Relaxed structures from a DFT study of Mn at the Σ17 (410)[001] symmetric tilt grain boundary in fcc Cu

They can include metastable forms and reference structures, such as a clean host or a free molecule. Learned potentials proposed many of the starting structures, and made any amorphous part.

A bicrystal and its third vector (Cu161Mn, net moment 4.6 μB), relaxed in r2SCAN:
162
Lattice="5.3635 -7.3714 0 5.3635 7.3714 0 0 0 24.0148" pbc="T T T"
Cu 3.579 -4.215 -0.001
Cu 7.158 -4.215 -0.001
Cu 1.793 -2.365 -0.001
Cu 5.369 -2.367 -0.001
Cu 8.944 -2.364 -0.001
Cu 3.581 -0.562 -0.001
Cu 7.156 -0.562 -0.001
Cu 5.369 3.158 -0.001
Cu 5.368 6.811 -0.001
Cu 5.368 -5.792 1.153
Cu 3.582 1.578 1.154
Cu 7.154 1.578 1.154
Cu 1.793 -0.206 1.534
Cu 5.368 -0.209 1.535
Cu 8.943 -0.206 1.534
Cu 3.58 -2.046 1.855
Cu 7.157 -2.046 1.855
Cu 5.368 5.327 1.855
Cu 5.368 -3.66 2.198
Cu 3.582 3.711 2.199
Cu 7.155 3.711 2.199
Cu 1.793 2.006 2.741
Cu 5.368 2.004 2.745
Cu 8.943 2.006 2.741
Cu 5.368 -7.178 3.211
Cu 3.581 0.191 3.214
Cu 7.155 0.191 3.214
Cu 1.793 -1.551 3.622
Cu 5.368 -1.554 3.624
Cu 8.943 -1.551 3.622
Cu 3.581 -3.253 4.034
Cu 7.156 -3.253 4.034
Cu 5.368 4.12 4.034
Cu 5.368 -4.968 4.448
Cu 3.58 2.402 4.448
Cu 7.157 2.402 4.448
Cu 5.368 0.647 4.909
Cu 1.793 0.651 4.907
Cu 8.943 0.651 4.907
Cu 3.582 -1.102 5.369
Cu 7.155 -1.102 5.369
Cu 5.368 6.274 5.363
Cu 5.368 -2.829 5.798
Cu 3.579 4.544 5.792
Cu 7.157 4.544 5.792
Cu 3.58 -4.547 6.202
Cu 7.157 -4.547 6.202
Cu 5.368 2.82 6.196
Cu 5.368 -6.27 6.626
Cu 3.582 1.095 6.626
Cu 7.154 1.096 6.626
Cu 1.792 -0.65 7.08
Cu 5.368 -0.66 7.09
Cu 8.944 -0.65 7.079
Cu 5.368 4.963 7.53
Cu 3.58 -2.408 7.551
Cu 7.156 -2.408 7.551
Cu 5.368 -4.12 7.967
Cu 3.587 3.246 7.959
Cu 7.149 3.246 7.959
Cu 5.368 1.541 8.373
Cu 1.795 1.552 8.37
Cu 8.941 1.552 8.37
Cu 3.578 -0.198 8.778
Cu 7.158 -0.198 8.778
Cu 5.368 7.18 8.775
Cu 1.772 -2.002 9.233
Cu 8.964 -2.002 9.232
Cu 5.368 -2.018 9.278
Cu 3.555 -3.715 9.802
Cu 7.181 -3.715 9.802
Cu 5.368 3.659 9.802
Cu 5.368 -5.319 10.143
Cu 3.594 2.026 10.138
Cu 7.142 2.026 10.138
Cu 1.783 0.217 10.456
Cu 5.368 0.179 10.467
Cu 8.952 0.217 10.456
Cu 3.52 -1.566 10.838
Cu 7.216 -1.566 10.838
Cu 5.367 5.797 10.849
Cu 5.368 -6.801 12.006
Mn 5.368 -3.134 12.006
Cu 3.586 0.547 12.006
Cu 7.15 0.547 12.006
Cu 1.832 2.327 12.006
Cu 8.904 2.328 12.006
Cu 5.368 2.352 12.006
Cu 3.584 4.202 12.008
Cu 7.151 4.202 12.005
Cu 3.52 -1.566 13.174
Cu 7.216 -1.566 13.174
Cu 5.368 5.797 13.163
Cu 5.368 0.179 13.546
Cu 1.784 0.217 13.556
Cu 8.952 0.217 13.556
Cu 5.368 -5.319 13.869
Cu 3.594 2.026 13.874
Cu 7.142 2.026 13.874
Cu 3.555 -3.714 14.21
Cu 7.181 -3.714 14.21
Cu 5.368 3.659 14.21
Cu 5.368 -2.018 14.734
Cu 1.772 -2.002 14.781
Cu 8.964 -2.002 14.78
Cu 3.578 -0.198 15.235
Cu 7.158 -0.198 15.235
Cu 5.368 7.18 15.238
Cu 5.368 1.541 15.64
Cu 1.795 1.552 15.642
Cu 8.942 1.552 15.642
Cu 5.368 -4.12 16.046
Cu 3.587 3.246 16.054
Cu 7.149 3.246 16.054
Cu 3.58 -2.408 16.461
Cu 7.156 -2.408 16.461
Cu 5.368 4.963 16.483
Cu 5.368 -0.659 16.923
Cu 1.792 -0.65 16.933
Cu 8.944 -0.65 16.933
Cu 5.368 -6.27 17.387
Cu 3.582 1.096 17.387
Cu 7.154 1.096 17.387
Cu 3.58 -4.547 17.81
Cu 7.157 -4.547 17.81
Cu 5.368 2.82 17.817
Cu 5.368 -2.829 18.215
Cu 3.579 4.544 18.221
Cu 7.157 4.544 18.221
Cu 3.582 -1.102 18.644
Cu 7.155 -1.102 18.644
Cu 5.368 6.274 18.65
Cu 5.368 0.647 19.104
Cu 1.793 0.651 19.106
Cu 8.943 0.651 19.106
Cu 5.368 -4.968 19.565
Cu 3.58 2.402 19.565
Cu 7.157 2.402 19.565
Cu 3.581 -3.253 19.979
Cu 7.156 -3.253 19.979
Cu 5.368 4.12 19.979
Cu 1.794 -1.551 20.39
Cu 5.368 -1.554 20.388
Cu 8.943 -1.551 20.39
Cu 5.368 -7.178 20.801
Cu 3.582 0.191 20.799
Cu 7.155 0.191 20.799
Cu 1.793 2.006 21.272
Cu 5.368 2.004 21.268
Cu 8.943 2.006 21.271
Cu 5.368 -3.66 21.814
Cu 3.582 3.711 21.814
Cu 7.155 3.711 21.814
Cu 3.58 -2.046 22.157
Cu 7.157 -2.046 22.157
Cu 5.368 5.327 22.157
Cu 1.793 -0.206 22.479
Cu 5.369 -0.209 22.478
Cu 8.943 -0.206 22.479
Cu 5.368 -5.792 22.859
Cu 3.582 1.578 22.859
Cu 7.154 1.578 22.859

A bicrystal and its third vector (Cu162), relaxed in r2SCAN:
162
Lattice="5.3635 -7.3714 0 5.3635 7.3714 0 0 0 23.984" pbc="T T T"
Cu 3.576 -4.213 0
Cu 7.151 -4.213 0
Cu 1.788 -2.363 0
Cu 5.363 -2.363 0
Cu 8.939 -2.363 0
Cu 3.576 -0.559 0
Cu 7.151 -0.559 0
Cu 5.363 3.159 0
Cu 5.363 6.812 0
Cu 5.363 -5.791 1.155
Cu 3.576 1.58 1.155
Cu 7.151 1.58 1.155
Cu 1.788 -0.205 1.535
Cu 5.363 -0.205 1.535
Cu 8.939 -0.205 1.535
Cu 3.576 -2.044 1.855
Cu 7.151 -2.044 1.855
Cu 5.363 5.328 1.855
Cu 5.363 -3.658 2.199
Cu 3.576 3.713 2.199
Cu 7.151 3.713 2.199
Cu 1.788 2.007 2.743
Cu 5.363 2.007 2.743
Cu 8.939 2.007 2.743
Cu 5.363 -7.178 3.213
Cu 3.576 0.193 3.213
Cu 7.151 0.193 3.213
Cu 1.788 -1.55 3.623
Cu 5.363 -1.55 3.623
Cu 8.939 -1.55 3.623
Cu 3.576 -3.251 4.033
Cu 7.151 -3.251 4.033
Cu 5.363 4.121 4.033
Cu 5.363 -4.967 4.448
Cu 3.576 2.404 4.448
Cu 7.151 2.404 4.448
Cu 1.788 0.651 4.908
Cu 5.363 0.651 4.908
Cu 8.939 0.651 4.908
Cu 3.576 -1.099 5.367
Cu 7.151 -1.099 5.367
Cu 5.363 6.273 5.367
Cu 5.363 -2.826 5.793
Cu 3.576 4.546 5.793
Cu 7.151 4.546 5.793
Cu 3.576 -4.546 6.199
Cu 7.151 -4.546 6.199
Cu 5.363 2.826 6.199
Cu 5.363 -6.273 6.625
Cu 3.576 1.099 6.625
Cu 7.151 1.099 6.625
Cu 1.788 -0.651 7.084
Cu 5.363 -0.651 7.084
Cu 8.939 -0.651 7.084
Cu 3.576 -2.404 7.544
Cu 7.151 -2.404 7.544
Cu 5.363 4.967 7.544
Cu 5.363 -4.121 7.959
Cu 3.576 3.251 7.959
Cu 7.151 3.251 7.959
Cu 1.788 1.55 8.369
Cu 5.363 1.55 8.369
Cu 8.939 1.55 8.369
Cu 3.576 -0.193 8.779
Cu 7.151 -0.193 8.779
Cu 5.363 7.178 8.779
Cu 1.788 -2.007 9.249
Cu 5.363 -2.007 9.249
Cu 8.939 -2.007 9.249
Cu 3.576 -3.713 9.793
Cu 7.151 -3.713 9.793
Cu 5.363 3.658 9.793
Cu 5.363 -5.328 10.137
Cu 3.576 2.044 10.137
Cu 7.151 2.044 10.137
Cu 1.788 0.205 10.457
Cu 5.363 0.205 10.457
Cu 8.939 0.205 10.457
Cu 3.576 -1.58 10.837
Cu 7.151 -1.58 10.837
Cu 5.363 5.791 10.837
Cu 5.363 -6.812 11.992
Cu 5.363 -3.159 11.992
Cu 3.576 0.559 11.992
Cu 7.151 0.559 11.992
Cu 1.788 2.363 11.992
Cu 5.363 2.363 11.992
Cu 8.939 2.363 11.992
Cu 3.576 4.213 11.992
Cu 7.151 4.213 11.992
Cu 3.576 -1.58 13.147
Cu 7.151 -1.58 13.147
Cu 5.363 5.791 13.147
Cu 1.788 0.205 13.527
Cu 5.363 0.205 13.527
Cu 8.939 0.205 13.527
Cu 5.363 -5.328 13.847
Cu 3.576 2.044 13.847
Cu 7.151 2.044 13.847
Cu 3.576 -3.713 14.191
Cu 7.151 -3.713 14.191
Cu 5.363 3.658 14.191
Cu 1.788 -2.007 14.735
Cu 5.363 -2.007 14.735
Cu 8.939 -2.007 14.735
Cu 3.576 -0.193 15.205
Cu 7.151 -0.193 15.205
Cu 5.363 7.178 15.205
Cu 1.788 1.55 15.615
Cu 5.363 1.55 15.615
Cu 8.939 1.55 15.615
Cu 5.363 -4.121 16.025
Cu 3.576 3.251 16.025
Cu 7.151 3.251 16.025
Cu 3.576 -2.404 16.44
Cu 7.151 -2.404 16.44
Cu 5.363 4.967 16.44
Cu 1.788 -0.651 16.9
Cu 5.363 -0.651 16.9
Cu 8.939 -0.651 16.9
Cu 5.363 -6.273 17.359
Cu 3.576 1.099 17.359
Cu 7.151 1.099 17.359
Cu 3.576 -4.546 17.785
Cu 7.151 -4.546 17.785
Cu 5.363 2.826 17.785
Cu 5.363 -2.826 18.191
Cu 3.576 4.546 18.191
Cu 7.151 4.546 18.191
Cu 3.576 -1.099 18.617
Cu 7.151 -1.099 18.617
Cu 5.363 6.273 18.617
Cu 1.788 0.651 19.076
Cu 5.363 0.651 19.076
Cu 8.939 0.651 19.076
Cu 5.363 -4.967 19.536
Cu 3.576 2.404 19.536
Cu 7.151 2.404 19.536
Cu 3.576 -3.251 19.951
Cu 7.151 -3.251 19.951
Cu 5.363 4.121 19.951
Cu 1.788 -1.55 20.361
Cu 5.363 -1.55 20.361
Cu 8.939 -1.55 20.361
Cu 5.363 -7.178 20.771
Cu 3.576 0.193 20.771
Cu 7.151 0.193 20.771
Cu 1.788 2.007 21.241
Cu 5.363 2.007 21.241
Cu 8.939 2.007 21.241
Cu 5.363 -3.658 21.785
Cu 3.576 3.713 21.785
Cu 7.151 3.713 21.785
Cu 3.576 -2.044 22.129
Cu 7.151 -2.044 22.129
Cu 5.363 5.328 22.129
Cu 1.788 -0.205 22.449
Cu 5.363 -0.205 22.449
Cu 8.939 -0.205 22.449
Cu 5.363 -5.791 22.829
Cu 3.576 1.58 22.829
Cu 7.151 1.58 22.829

A bicrystal and its third vector (Cu53Mn, net moment 4.3 μB), relaxed in r2SCAN:
54
Lattice="3.5757 0 0 -1.7878 7.3714 -0.0001 -0.0002 -0.0003 24.0432" pbc="T T T"
Cu 1.79 3.165 0.003
Cu 0.002 5.014 -0.001
Cu 1.79 6.82 -0.001
Cu 0.002 1.586 1.155
Cu 0.002 7.172 1.537
Cu 1.79 5.334 1.856
Cu 0.002 3.719 2.201
Cu 1.79 2.013 2.742
Cu 0.002 0.2 3.214
Cu 0.002 5.827 3.625
Cu 1.79 4.126 4.034
Cu 0.002 2.41 4.447
Cu 1.79 0.656 4.907
Cu 1.79 6.276 5.367
Cu 0.002 4.545 5.792
Cu 1.79 2.824 6.201
Cu 0.002 1.099 6.624
Cu 0.002 6.716 7.079
Cu 1.79 4.957 7.543
Cu 0.002 3.242 7.963
Cu 1.79 1.545 8.369
Cu 1.79 7.171 8.767
Cu 0.002 5.361 9.244
Cu 1.79 3.655 9.809
Cu 0.003 2.021 10.141
Cu 1.791 0.203 10.454
Cu 1.79 5.826 10.84
Cu 0.003 0.544 12.021
Cu 1.791 2.282 12.021
Mn 0.004 4.218 12.022
Cu 1.791 5.826 13.204
Cu 1.791 0.203 13.589
Cu 0.004 2.021 13.902
Cu 1.791 3.655 14.234
Cu 0.003 5.362 14.799
Cu 1.791 7.172 15.276
Cu 1.791 1.546 15.673
Cu 0.003 3.243 16.08
Cu 1.791 4.958 16.5
Cu 0.003 6.717 16.964
Cu 0.003 1.1 17.419
Cu 1.791 2.825 17.841
Cu 0.003 4.546 18.25
Cu 1.791 6.277 18.675
Cu 1.791 0.657 19.136
Cu 0.003 2.411 19.596
Cu 1.791 4.127 20.008
Cu 0.003 5.829 20.418
Cu 0.003 0.201 20.829
Cu 1.791 2.014 21.301
Cu 0.003 3.72 21.841
Cu 1.791 5.335 22.186
Cu 0.002 7.173 22.506
Cu 0.003 1.588 22.889
